Relaxed structures: BaPtGa

One point defect at a time was put into BaPtGa: Ga vacancy; Ba interstitial. The perfect cell has 24 atoms. Its lattice was held, and the atoms relaxed.

BaPtGa (P213), relaxed in PBEsol:
{"group": "P2_13", "cell": {"a": 6.811}, "sites": [["Ba", "4a", 0.0943, 0.0943, 0.0943], ["Ga", "4a", 0.099, 0.599, 0.901], ["Pt", "4a", 0.169, 0.331, 0.669]]}

A neutral Ga vacancy in BaPtGa (P213), 24-atom cell, relaxed in PBEsol:
{"group": "R3", "cell": {"a": 9.632, "c": 23.593}, "sites": [["Ba", "3a", 0, 0, 0.4476], ["Ba", "3a", 0, 0, 0.9549], ["Ba", "9b", 0.1006, 0.402, 0.8512], ["Ba", "9b", 0.1036, 0.3953, 0.3475], ["Ga", "3a", 0, 0, 0.302], ["Ga", "9b", 0.0081, 0.7406, 0.0738], ["Ga", "9b", 0.0469, 0.6167, 0.2255], ["Pt", "3a", 0, 0, 0.0891], ["Pt", "3a", 0, 0, 0.5697], ["Pt", "9b", 0.0998, 0.717, 0.9747], ["Pt", "9b", 0.1794, 0.6969, 0.4731]]}

A neutral Ba interstitial in BaPtGa (P213), 24-atom cell, relaxed in PBEsol:
25
Lattice="6.8108 0 6.8108 0 6.8108 6.8108 -6.8108 0 6.8108" pbc="T T T"
Ga -0.862 0.512 4.303
Pt 1.14 2.027 4.331
Ba -4.486 0.5 5.25
Ga 1.086 4.016 5.916
Ba -2.304 2.93 6.191
Ba 0.741 0.591 7.543
Pt 2.803 4.676 7.697
Ga -4.246 2.128 9.037
Ba -0.057 4.631 9.014
Pt 4.235 0.899 9.294
Pt -1.796 1.955 9.35
Ga 2.713 2.858 9.448
Ba -3.183 4.741 10.428
Ga -0.739 0.387 10.823
Pt 0.6 2.52 10.869
Ba 2.654 5.981 11.056
Pt 5.921 5.578 12.607
Ba -2.836 2.37 12.84
Ga 0.263 4.046 12.781
Pt -1.543 5.747 12.916
Ga 3.936 6.01 14.23
Pt 2.131 4.209 14.392
Ba -0.037 0.973 14.497
Ga -2.703 6.762 14.899
Ba -0.665 4.041 16.331
